Relaxed structures from a DFT study of HNMe2 adsorbed on TiN(111), with a full layer of O in the places of the next N

They can include metastable forms and reference structures, such as a clean host or a free molecule. Learned potentials proposed many of the starting structures, and made any amorphous part.

A slab (C2H7N37O24Ti48), relaxed in r2SCAN+rVV10 with the first 48 atoms held:
118
Lattice="10.3475 0 0 -5.1737 8.9612 0 0 0 30" pbc="T T F"
O 1.725 0 5
O 6.898 0 5
O -0.862 1.494 5
O 4.311 1.494 5
O 1.725 2.987 5
O 6.898 2.987 5
O -0.862 4.481 5
O 4.311 4.481 5
O -3.449 5.974 5
O 1.725 5.974 5
O -0.862 7.468 5
O 4.311 7.468 5
Ti 3.449 0 5.95
Ti 8.623 0 5.95
Ti 0.862 1.494 5.95
Ti 6.036 1.494 5.95
Ti -1.725 2.987 5.95
Ti 3.449 2.987 5.95
Ti 0.862 4.481 5.95
Ti 6.036 4.481 5.95
Ti -1.725 5.974 5.95
Ti 3.449 5.974 5.95
Ti -4.311 7.468 5.95
Ti 0.862 7.468 5.95
N 0 0 7.17
N 5.174 0 7.17
N 2.587 1.494 7.17
N 7.761 1.494 7.17
N 0 2.987 7.17
N 5.174 2.987 7.17
N -2.587 4.481 7.17
N 2.587 4.481 7.17
N 0 5.974 7.17
N 5.174 5.974 7.17
N -2.587 7.468 7.17
N 2.587 7.468 7.17
Ti 1.725 0 8.389
Ti 6.898 0 8.389
Ti -0.862 1.494 8.389
Ti 4.311 1.494 8.389
Ti 1.725 2.987 8.389
Ti 6.898 2.987 8.389
Ti -0.862 4.481 8.389
Ti 4.311 4.481 8.389
Ti -3.449 5.974 8.389
Ti 1.725 5.974 8.389
Ti -0.862 7.468 8.389
Ti 4.311 7.468 8.389
N 8.628 0 9.615
N 0.863 1.488 9.616
N 6.037 1.496 9.612
N -1.721 2.981 9.594
N 3.454 2.996 9.593
N 0.864 4.482 9.612
N 6.036 4.488 9.615
N -1.727 5.978 9.615
N 3.455 5.978 9.615
N -4.311 7.469 9.607
N 0.855 7.468 9.594
N -1.729 8.959 9.616
Ti 2.605 1.525 10.797
Ti 7.778 1.503 10.827
Ti -0.015 2.979 10.82
Ti 5.16 3.002 10.822
Ti -2.57 4.454 10.799
Ti 2.606 4.476 10.822
Ti -0.001 5.994 10.827
Ti 2.555 7.47 10.799
Ti 0 8.945 10.82
Ti 5.197 6.016 10.868
Ti -2.629 7.471 10.86
Ti -5.15 8.927 10.86
N -0.867 1.506 12.047
N 4.31 1.509 12.049
N 1.739 2.994 12.049
N 4.306 4.471 12.05
N -0.85 7.47 12.047
N 1.727 0.004 12.065
N 6.911 2.983 12.051
N -0.863 4.469 12.052
N -3.448 5.976 12.068
N 1.714 5.983 12.051
N 4.313 7.47 12.068
N 1.714 8.955 12.052
Ti 3.449 0.023 13.213
Ti 0.882 1.506 13.212
Ti 6.054 4.479 13.21
Ti -1.725 5.965 13.21
Ti 3.438 5.989 13.21
Ti 3.441 8.957 13.21
Ti 6.048 1.501 13.297
Ti 0.862 4.495 13.297
Ti -1.718 3.003 13.364
Ti 3.453 2.994 13.371
Ti 0.872 7.481 13.364
O 5.184 0.001 14.227
O 2.589 1.498 14.236
O 7.758 1.506 14.229
O -0.005 2.997 14.227
O 5.164 2.973 14.231
O 2.579 4.466 14.231
O 7.762 4.477 14.237
O 0.012 5.978 14.229
O 2.583 7.467 14.237
Ti 6.034 7.465 14.15
O -0.041 0.081 14.316
O 5.126 5.892 14.322
O -2.497 7.473 14.318
N -4.31 7.478 16.328
H -2.542 6.347 16.519
H -3.811 8.341 16.537
H 4.175 8.447 16.509
H 6.298 5.42 16.613
H 4.122 6.678 16.609
C -3.558 6.347 16.905
C 4.68 7.567 16.901
H -3.542 6.419 17.996
H 4.731 7.62 17.991

A slab (C2H7N37O24Ti48), relaxed in r2SCAN+rVV10 with the first 48 atoms held:
118
Lattice="10.3475 0 0 -5.1737 8.9612 0 0 0 30" pbc="T T F"
O 1.725 0 5
O 6.898 0 5
O -0.862 1.494 5
O 4.311 1.494 5
O 1.725 2.987 5
O 6.898 2.987 5
O -0.862 4.481 5
O 4.311 4.481 5
O -3.449 5.974 5
O 1.725 5.974 5
O -0.862 7.468 5
O 4.311 7.468 5
Ti 3.449 0 5.95
Ti 8.623 0 5.95
Ti 0.862 1.494 5.95
Ti 6.036 1.494 5.95
Ti -1.725 2.987 5.95
Ti 3.449 2.987 5.95
Ti 0.862 4.481 5.95
Ti 6.036 4.481 5.95
Ti -1.725 5.974 5.95
Ti 3.449 5.974 5.95
Ti -4.311 7.468 5.95
Ti 0.862 7.468 5.95
N 0 0 7.17
N 5.174 0 7.17
N 2.587 1.494 7.17
N 7.761 1.494 7.17
N 0 2.987 7.17
N 5.174 2.987 7.17
N -2.587 4.481 7.17
N 2.587 4.481 7.17
N 0 5.974 7.17
N 5.174 5.974 7.17
N -2.587 7.468 7.17
N 2.587 7.468 7.17
Ti 1.725 0 8.389
Ti 6.898 0 8.389
Ti -0.862 1.494 8.389
Ti 4.311 1.494 8.389
Ti 1.725 2.987 8.389
Ti 6.898 2.987 8.389
Ti -0.862 4.481 8.389
Ti 4.311 4.481 8.389
Ti -3.449 5.974 8.389
Ti 1.725 5.974 8.389
Ti -0.862 7.468 8.389
Ti 4.311 7.468 8.389
N 8.628 0 9.615
N 0.863 1.488 9.616
N 6.037 1.496 9.612
N -1.721 2.981 9.594
N 3.454 2.995 9.593
N 0.864 4.482 9.612
N 6.036 4.488 9.615
N -1.727 5.979 9.615
N 3.455 5.978 9.615
N -4.31 7.469 9.607
N 0.855 7.468 9.594
N -1.729 8.959 9.616
Ti 2.605 1.525 10.798
Ti 7.777 1.504 10.827
Ti -0.014 2.98 10.819
Ti 5.16 3.002 10.821
Ti -2.569 4.455 10.799
Ti 2.606 4.476 10.821
Ti 0 5.994 10.827
Ti 2.555 7.47 10.799
Ti 0 8.945 10.82
Ti 5.198 6.016 10.867
Ti -2.628 7.471 10.861
Ti -5.151 8.927 10.86
N -0.867 1.506 12.047
N 4.311 1.51 12.048
N 1.739 2.994 12.048
N 4.306 4.473 12.049
N -0.849 7.47 12.048
N 1.726 0.001 12.069
N 6.911 2.984 12.05
N -0.862 4.469 12.052
N -3.447 5.978 12.068
N 1.715 5.984 12.051
N 4.31 7.471 12.066
N 1.714 8.955 12.052
Ti 3.451 0.023 13.212
Ti 0.881 1.505 13.209
Ti 6.055 4.481 13.207
Ti -1.722 5.965 13.212
Ti 3.439 5.991 13.21
Ti 3.44 8.958 13.213
Ti 6.048 1.502 13.296
Ti 0.863 4.494 13.296
Ti -1.717 3.003 13.363
Ti 3.454 2.995 13.37
Ti 0.873 7.482 13.364
Ti -4.303 7.472 14.144
O 5.185 0.002 14.228
O 2.591 1.501 14.233
O 7.756 1.508 14.227
O -0.004 2.995 14.228
O 5.165 2.976 14.23
O -2.586 4.477 14.236
O 2.58 4.466 14.229
O 0.014 5.977 14.228
O 2.585 7.468 14.239
O -0.046 0.079 14.316
O 5.128 5.902 14.315
O -2.489 7.47 14.321
N 6.024 7.472 16.323
H 0.95 0.608 16.507
H 6.109 5.376 16.512
H 5.027 7.475 16.529
H -2.678 6.208 16.609
H -2.669 8.725 16.61
C 6.621 6.252 16.9
C -3.719 8.689 16.899
H 6.55 6.274 17.991
H -3.794 8.671 17.989

A slab (C2H7N37O24Ti48), relaxed in r2SCAN+rVV10 with the first 48 atoms held:
118
Lattice="10.3475 0 0 -5.1737 8.9612 0 0 0 30" pbc="T T F"
O 1.725 0 5
O 6.898 0 5
O -0.862 1.494 5
O 4.311 1.494 5
O 1.725 2.987 5
O 6.898 2.987 5
O -0.862 4.481 5
O 4.311 4.481 5
O -3.449 5.974 5
O 1.725 5.974 5
O -0.862 7.468 5
O 4.311 7.468 5
Ti 3.449 0 5.95
Ti 8.623 0 5.95
Ti 0.862 1.494 5.95
Ti 6.036 1.494 5.95
Ti -1.725 2.987 5.95
Ti 3.449 2.987 5.95
Ti 0.862 4.481 5.95
Ti 6.036 4.481 5.95
Ti -1.725 5.974 5.95
Ti 3.449 5.974 5.95
Ti -4.311 7.468 5.95
Ti 0.862 7.468 5.95
N 0 0 7.17
N 5.174 0 7.17
N 2.587 1.494 7.17
N 7.761 1.494 7.17
N 0 2.987 7.17
N 5.174 2.987 7.17
N -2.587 4.481 7.17
N 2.587 4.481 7.17
N 0 5.974 7.17
N 5.174 5.974 7.17
N -2.587 7.468 7.17
N 2.587 7.468 7.17
Ti 1.725 0 8.389
Ti 6.898 0 8.389
Ti -0.862 1.494 8.389
Ti 4.311 1.494 8.389
Ti 1.725 2.987 8.389
Ti 6.898 2.987 8.389
Ti -0.862 4.481 8.389
Ti 4.311 4.481 8.389
Ti -3.449 5.974 8.389
Ti 1.725 5.974 8.389
Ti -0.862 7.468 8.389
Ti 4.311 7.468 8.389
N 3.449 0.002 9.609
N 8.624 0.001 9.61
N 0.862 1.495 9.61
N 6.037 1.495 9.61
N -1.724 2.988 9.609
N 3.449 2.989 9.61
N 0.863 4.482 9.609
N 6.036 4.482 9.61
N -1.724 5.975 9.609
N 3.451 5.975 9.61
N -4.311 7.469 9.609
N 0.864 7.469 9.608
Ti 0.002 0.001 10.821
Ti 5.175 0.001 10.817
Ti 2.588 1.496 10.819
Ti 7.763 1.495 10.82
Ti 0 2.991 10.823
Ti 5.174 2.99 10.82
Ti -2.586 4.482 10.82
Ti 2.587 4.483 10.821
Ti 0.002 5.977 10.819
Ti 5.177 5.977 10.823
Ti -2.587 7.47 10.819
Ti 2.587 7.47 10.819
N 1.724 0.002 12.059
N 6.901 0.003 12.057
N -0.862 1.496 12.06
N 4.313 1.498 12.057
N 1.726 2.99 12.06
N 6.9 2.989 12.06
N -0.86 4.48 12.059
N 4.313 4.482 12.06
N -3.451 5.977 12.059
N 1.726 5.975 12.059
N -0.86 7.47 12.053
N 4.313 7.47 12.06
Ti 3.454 0.011 13.29
Ti 8.632 0.011 13.303
Ti 0.87 1.506 13.302
Ti 6.042 1.503 13.3
Ti -1.718 2.999 13.308
Ti 3.454 3 13.306
Ti 0.865 4.496 13.304
Ti 6.043 4.492 13.306
Ti -1.72 5.981 13.279
Ti 3.456 5.987 13.302
Ti -4.299 7.478 13.306
Ti 0.87 7.478 13.293
O 0.002 0 14.232
O 2.589 1.494 14.23
O 7.76 1.492 14.231
O 0 2.988 14.232
O 5.173 2.986 14.231
O -2.587 4.48 14.23
O 2.586 4.482 14.232
O -0.003 5.983 14.237
O 5.174 5.975 14.231
O -2.579 7.469 14.236
O 2.586 7.47 14.23
O -0.001 8.96 14.225
H -0.989 7.229 16.166
H 4.179 0.775 16.591
H 1.183 8.478 16.593
H 1.13 6.746 16.993
N -0.738 7.669 17.04
H -2.471 8.826 16.987
C 0.693 7.718 17.225
C -1.412 8.933 17.222
H 3.856 0.29 18.263
H 0.92 7.96 18.266

A slab (C2H7N37O24Ti48), relaxed in rev-vdW-DF2 with the first 48 atoms held:
118
Lattice="10.362 0 0 -5.181 8.9737 0 0 0 30.042" pbc="T T F"
O 1.727 0 5.007
O 6.908 0 5.007
O -0.863 1.496 5.007
O 4.317 1.496 5.007
O 1.727 2.991 5.007
O 6.908 2.991 5.007
O -0.863 4.487 5.007
O 4.317 4.487 5.007
O -3.454 5.982 5.007
O 1.727 5.982 5.007
O -0.863 7.479 5.007
O 4.317 7.479 5.007
Ti 3.454 0 5.958
Ti 8.635 0 5.958
Ti 0.863 1.496 5.958
Ti 6.045 1.496 5.958
Ti -1.727 2.991 5.958
Ti 3.454 2.991 5.958
Ti 0.863 4.487 5.958
Ti 6.045 4.487 5.958
Ti -1.727 5.982 5.958
Ti 3.454 5.982 5.958
Ti -4.317 7.479 5.958
Ti 0.863 7.479 5.958
N 0 0 7.18
N 5.181 0 7.18
N 2.591 1.496 7.18
N 7.772 1.496 7.18
N 0 2.991 7.18
N 5.181 2.991 7.18
N -2.591 4.487 7.18
N 2.591 4.487 7.18
N 0 5.982 7.18
N 5.181 5.982 7.18
N -2.591 7.479 7.18
N 2.591 7.479 7.18
Ti 1.727 0 8.401
Ti 6.908 0 8.401
Ti -0.863 1.496 8.401
Ti 4.317 1.496 8.401
Ti 1.727 2.991 8.401
Ti 6.908 2.991 8.401
Ti -0.863 4.487 8.401
Ti 4.317 4.487 8.401
Ti -3.454 5.982 8.401
Ti 1.727 5.982 8.401
Ti -0.863 7.479 8.401
Ti 4.317 7.479 8.401
N 8.641 0 9.627
N 0.864 1.49 9.628
N 6.045 1.498 9.627
N -1.721 2.984 9.608
N 3.46 3.001 9.608
N 0.865 4.489 9.627
N 6.045 4.495 9.627
N -1.73 5.988 9.627
N 3.461 5.987 9.627
N -4.317 7.479 9.62
N 0.854 7.479 9.608
N -1.732 8.971 9.628
Ti 2.609 1.528 10.809
Ti 7.79 1.501 10.843
Ti -0.01 2.981 10.836
Ti 5.171 3.01 10.838
Ti -2.572 4.46 10.811
Ti 2.61 4.488 10.838
Ti -0.004 6.001 10.842
Ti 2.558 7.481 10.811
Ti -0.004 8.961 10.836
Ti 5.204 6.024 10.886
Ti -2.631 7.481 10.88
Ti -5.158 8.94 10.88
N 1.734 0.012 12.068
N -0.868 1.507 12.065
N 4.317 1.511 12.065
N 1.74 2.998 12.065
N 6.919 2.988 12.067
N -0.862 4.476 12.068
N 4.313 4.48 12.066
N -3.445 5.974 12.067
N 1.718 5.991 12.068
N -0.85 7.48 12.064
N 4.304 7.481 12.067
N 1.718 8.97 12.068
Ti 3.443 0.02 13.225
Ti 0.887 1.495 13.225
Ti 6.068 4.498 13.224
Ti -1.737 5.975 13.226
Ti 3.452 6.008 13.226
Ti 3.454 8.96 13.228
Ti 6.056 1.504 13.326
Ti 0.865 4.5 13.326
Ti -1.72 3.006 13.378
Ti 3.459 2.998 13.383
Ti 0.873 7.492 13.379
O 5.192 0.003 14.254
O 2.594 1.501 14.265
O 7.767 1.509 14.254
O -0.003 3.001 14.255
O 5.174 2.98 14.257
O -2.589 4.486 14.268
O 2.583 4.473 14.256
O 0.013 5.984 14.255
O 2.589 7.478 14.269
O -0.046 0.081 14.379
O 5.136 5.908 14.378
Ti -4.31 7.482 14.397
O -2.489 7.481 14.38
N -4.299 7.481 16.551
H 0.978 0.617 16.71
H 6.155 5.371 16.71
H -2.632 6.207 16.765
H 5.064 7.482 16.796
H -2.629 8.751 16.764
C 6.685 6.249 17.096
C -3.675 8.711 17.096
H 6.651 6.257 18.197
H -3.708 8.704 18.197

A slab (C2H7N37O24Ti48), relaxed in vdW-DF2 with the first 48 atoms held:
118
Lattice="10.6041 0 0 -5.3021 9.1834 0 0 0 30.744" pbc="T T F"
O 1.768 0 5.124
O 7.069 0 5.124
O -0.883 1.531 5.124
O 4.418 1.531 5.124
O 1.768 3.061 5.124
O 7.069 3.061 5.124
O -0.883 4.592 5.124
O 4.418 4.592 5.124
O -3.535 6.122 5.124
O 1.768 6.122 5.124
O -0.883 7.653 5.124
O 4.418 7.653 5.124
Ti 3.534 0 6.098
Ti 8.837 0 6.098
Ti 0.883 1.531 6.098
Ti 6.186 1.531 6.098
Ti -1.768 3.061 6.098
Ti 3.534 3.061 6.098
Ti 0.883 4.592 6.098
Ti 6.186 4.592 6.098
Ti -1.768 6.122 6.098
Ti 3.534 6.122 6.098
Ti -4.418 7.653 6.098
Ti 0.883 7.653 6.098
N 0 0 7.348
N 5.302 0 7.348
N 2.651 1.531 7.348
N 7.953 1.531 7.348
N 0 3.061 7.348
N 5.302 3.061 7.348
N -2.651 4.592 7.348
N 2.651 4.592 7.348
N 0 6.122 7.348
N 5.302 6.122 7.348
N -2.651 7.653 7.348
N 2.651 7.653 7.348
Ti 1.768 0 8.597
Ti 7.069 0 8.597
Ti -0.883 1.531 8.597
Ti 4.418 1.531 8.597
Ti 1.768 3.061 8.597
Ti 7.069 3.061 8.597
Ti -0.883 4.592 8.597
Ti 4.418 4.592 8.597
Ti -3.535 6.122 8.597
Ti 1.768 6.122 8.597
Ti -0.883 7.653 8.597
Ti 4.418 7.653 8.597
N -1.76 3.051 9.826
N 3.542 3.074 9.825
N -4.418 7.654 9.838
N 0.872 7.654 9.826
N 8.841 0.001 9.852
N 0.883 1.527 9.853
N 6.187 1.532 9.857
N 0.884 4.593 9.857
N 6.185 4.596 9.852
N -1.769 6.126 9.851
N 3.538 6.125 9.853
N -1.77 9.181 9.852
Ti 7.984 1.545 11.1
Ti 2.68 1.582 11.06
Ti -0.023 3.042 11.093
Ti 5.278 3.084 11.095
Ti -2.624 4.545 11.06
Ti 2.683 4.582 11.095
Ti -0.002 6.156 11.098
Ti -2.718 7.655 11.149
Ti 2.598 7.653 11.062
Ti -0.005 9.155 11.091
Ti 5.338 6.185 11.156
Ti -5.267 9.127 11.151
N 1.794 0.048 12.309
N 4.414 1.547 12.348
N 1.783 3.064 12.349
N -3.507 6.079 12.309
N -0.873 7.655 12.348
N 4.367 7.655 12.312
N -0.887 1.54 12.352
N 7.083 3.061 12.351
N -0.887 4.578 12.352
N 4.415 4.587 12.353
N 1.76 6.134 12.351
N 1.758 9.174 12.354
Ti 3.502 0.006 13.509
Ti 0.905 1.505 13.515
Ti 6.207 4.626 13.516
Ti -1.8 6.128 13.511
Ti 3.554 6.158 13.518
Ti 3.557 9.159 13.519
Ti 6.197 1.539 13.612
Ti 0.886 4.606 13.612
Ti -1.761 3.079 13.786
Ti 3.535 3.061 13.789
Ti 0.896 7.667 13.786
O 2.658 1.539 14.591
O 7.953 1.554 14.571
O -0.013 3.072 14.574
O 5.285 3.05 14.575
O -2.646 4.588 14.594
O 2.649 4.57 14.574
O 0.017 6.135 14.571
O 2.642 7.653 14.592
O 0.014 9.177 14.573
O -0.013 0.026 14.726
O 5.29 6.103 14.726
O -2.619 7.655 14.707
Ti -4.413 7.657 15.103
H -2.536 6.384 17.279
N -4.225 7.669 17.271
H -2.532 8.95 17.263
H 1.214 0.608 17.38
H 6.51 5.549 17.416
C -3.523 6.418 17.738
H 5.436 7.673 17.665
C -3.521 8.926 17.718
H -3.424 6.422 18.826
H -3.426 8.941 18.807

A slab (N36O24Ti48), relaxed in rev-vdW-DF2 with the first 48 atoms held:
108
Lattice="10.362 0 0 -5.181 8.9737 0 0 0 30.042" pbc="T T F"
O 1.727 0 5.007
O 6.908 0 5.007
O -0.863 1.496 5.007
O 4.317 1.496 5.007
O 1.727 2.991 5.007
O 6.908 2.991 5.007
O -0.863 4.487 5.007
O 4.317 4.487 5.007
O -3.454 5.982 5.007
O 1.727 5.982 5.007
O -0.863 7.479 5.007
O 4.317 7.479 5.007
Ti 3.454 0 5.958
Ti 8.635 0 5.958
Ti 0.863 1.496 5.958
Ti 6.045 1.496 5.958
Ti -1.727 2.991 5.958
Ti 3.454 2.991 5.958
Ti 0.863 4.487 5.958
Ti 6.045 4.487 5.958
Ti -1.727 5.982 5.958
Ti 3.454 5.982 5.958
Ti -4.317 7.479 5.958
Ti 0.863 7.479 5.958
N 0 0 7.18
N 5.181 0 7.18
N 2.591 1.496 7.18
N 7.772 1.496 7.18
N 0 2.991 7.18
N 5.181 2.991 7.18
N -2.591 4.487 7.18
N 2.591 4.487 7.18
N 0 5.982 7.18
N 5.181 5.982 7.18
N -2.591 7.479 7.18
N 2.591 7.479 7.18
Ti 1.727 0 8.401
Ti 6.908 0 8.401
Ti -0.863 1.496 8.401
Ti 4.317 1.496 8.401
Ti 1.727 2.991 8.401
Ti 6.908 2.991 8.401
Ti -0.863 4.487 8.401
Ti 4.317 4.487 8.401
Ti -3.454 5.982 8.401
Ti 1.727 5.982 8.401
Ti -0.863 7.479 8.401
Ti 4.317 7.479 8.401
N 3.455 0.002 9.622
N 8.635 0.002 9.622
N 0.865 1.498 9.622
N 6.045 1.497 9.622
N -1.726 2.993 9.621
N 3.455 2.993 9.622
N 0.864 4.489 9.622
N 6.045 4.488 9.622
N -1.726 5.984 9.622
N 3.454 5.984 9.622
N -4.317 7.48 9.622
N 0.864 7.48 9.622
Ti 0.002 0.003 10.831
Ti 5.183 0.003 10.835
Ti 2.593 1.5 10.834
Ti 7.773 1.499 10.836
Ti 0.001 2.994 10.835
Ti 5.183 2.994 10.835
Ti -2.588 4.489 10.835
Ti 2.592 4.49 10.835
Ti 0.002 5.986 10.836
Ti 5.183 5.986 10.831
Ti -2.589 7.481 10.831
Ti 2.591 7.481 10.835
N 1.728 0.001 12.071
N 6.91 0.002 12.073
N -0.862 1.498 12.072
N 4.318 1.498 12.072
N 1.729 2.993 12.072
N 6.91 2.994 12.073
N -0.863 4.49 12.073
N 4.319 4.49 12.072
N -3.454 5.986 12.071
N 1.728 5.986 12.073
N -0.863 7.481 12.072
N 4.321 7.48 12.071
Ti 3.463 0.011 13.318
Ti 8.64 0.014 13.316
Ti 0.868 1.509 13.318
Ti 6.051 1.507 13.315
Ti -1.722 3.005 13.32
Ti 3.459 3 13.321
Ti 0.87 4.498 13.315
Ti 6.05 4.496 13.317
Ti -1.718 5.994 13.316
Ti 3.459 5.991 13.317
Ti -4.312 7.488 13.324
Ti 0.873 7.489 13.321
O 0.002 0 14.251
O 5.181 0 14.254
O 2.59 1.496 14.254
O 7.774 1.499 14.255
O 0 2.991 14.254
O 5.181 2.993 14.254
O -2.592 4.491 14.254
O 2.592 4.488 14.254
O 0.001 5.986 14.255
O 5.183 5.987 14.252
O -2.592 7.48 14.251
O 2.595 7.479 14.254

A slab (N36O24Ti48), relaxed in vdW-DF2 with the first 48 atoms held:
108
Lattice="10.6041 0 0 -5.3021 9.1834 0 0 0 30.744" pbc="T T F"
O 1.768 0 5.124
O 7.069 0 5.124
O -0.883 1.531 5.124
O 4.418 1.531 5.124
O 1.768 3.061 5.124
O 7.069 3.061 5.124
O -0.883 4.592 5.124
O 4.418 4.592 5.124
O -3.535 6.122 5.124
O 1.768 6.122 5.124
O -0.883 7.653 5.124
O 4.418 7.653 5.124
Ti 3.534 0 6.098
Ti 8.837 0 6.098
Ti 0.883 1.531 6.098
Ti 6.186 1.531 6.098
Ti -1.768 3.061 6.098
Ti 3.534 3.061 6.098
Ti 0.883 4.592 6.098
Ti 6.186 4.592 6.098
Ti -1.768 6.122 6.098
Ti 3.534 6.122 6.098
Ti -4.418 7.653 6.098
Ti 0.883 7.653 6.098
N 0 0 7.348
N 5.302 0 7.348
N 2.651 1.531 7.348
N 7.953 1.531 7.348
N 0 3.061 7.348
N 5.302 3.061 7.348
N -2.651 4.592 7.348
N 2.651 4.592 7.348
N 0 6.122 7.348
N 5.302 6.122 7.348
N -2.651 7.653 7.348
N 2.651 7.653 7.348
Ti 1.768 0 8.597
Ti 7.069 0 8.597
Ti -0.883 1.531 8.597
Ti 4.418 1.531 8.597
Ti 1.768 3.061 8.597
Ti 7.069 3.061 8.597
Ti -0.883 4.592 8.597
Ti 4.418 4.592 8.597
Ti -3.535 6.122 8.597
Ti 1.768 6.122 8.597
Ti -0.883 7.653 8.597
Ti 4.418 7.653 8.597
N -1.76 3.051 9.827
N 3.542 3.074 9.827
N -4.418 7.654 9.836
N 0.871 7.654 9.827
N 8.841 0 9.85
N 0.883 1.527 9.851
N 6.187 1.532 9.858
N 0.884 4.593 9.858
N 6.186 4.597 9.851
N -1.769 6.126 9.85
N 3.539 6.125 9.851
N -1.771 9.181 9.851
Ti 7.985 1.541 11.097
Ti 2.682 1.584 11.059
Ti -0.02 3.039 11.09
Ti 5.281 3.087 11.091
Ti -2.623 4.544 11.058
Ti 2.684 4.586 11.092
Ti -0.007 6.156 11.097
Ti -2.718 7.656 11.15
Ti 2.595 7.653 11.058
Ti -5.266 9.127 11.149
Ti -0.009 9.155 11.09
Ti 5.339 6.186 11.153
N 1.796 0.049 12.306
N -0.885 1.537 12.35
N 4.413 1.544 12.347
N 1.782 3.064 12.347
N 7.083 3.062 12.349
N -3.506 6.078 12.306
N 1.761 6.135 12.349
N -0.878 7.655 12.35
N 4.365 7.656 12.306
N -0.888 4.58 12.351
N 4.417 4.59 12.35
N 1.759 9.174 12.352
Ti 0.897 1.489 13.526
Ti 6.199 4.643 13.527
Ti -1.811 6.145 13.527
Ti 3.572 6.16 13.527
Ti -1.811 9.175 13.526
Ti 3.576 9.157 13.527
Ti 6.197 1.54 13.618
Ti 0.886 4.606 13.618
Ti -1.764 3.084 13.791
Ti 3.531 3.055 13.794
Ti 0.902 7.667 13.792
O 2.658 1.542 14.577
O 7.951 1.553 14.556
O 5.287 3.048 14.559
O -0.012 3.076 14.557
O -2.646 4.585 14.579
O 2.647 4.572 14.558
O 0.02 6.132 14.556
O 2.643 7.654 14.579
O 0.018 9.181 14.558
O -0.017 0.033 14.732
O 5.287 6.096 14.73
O -2.615 7.655 14.731
Ti -4.417 7.657 15.146
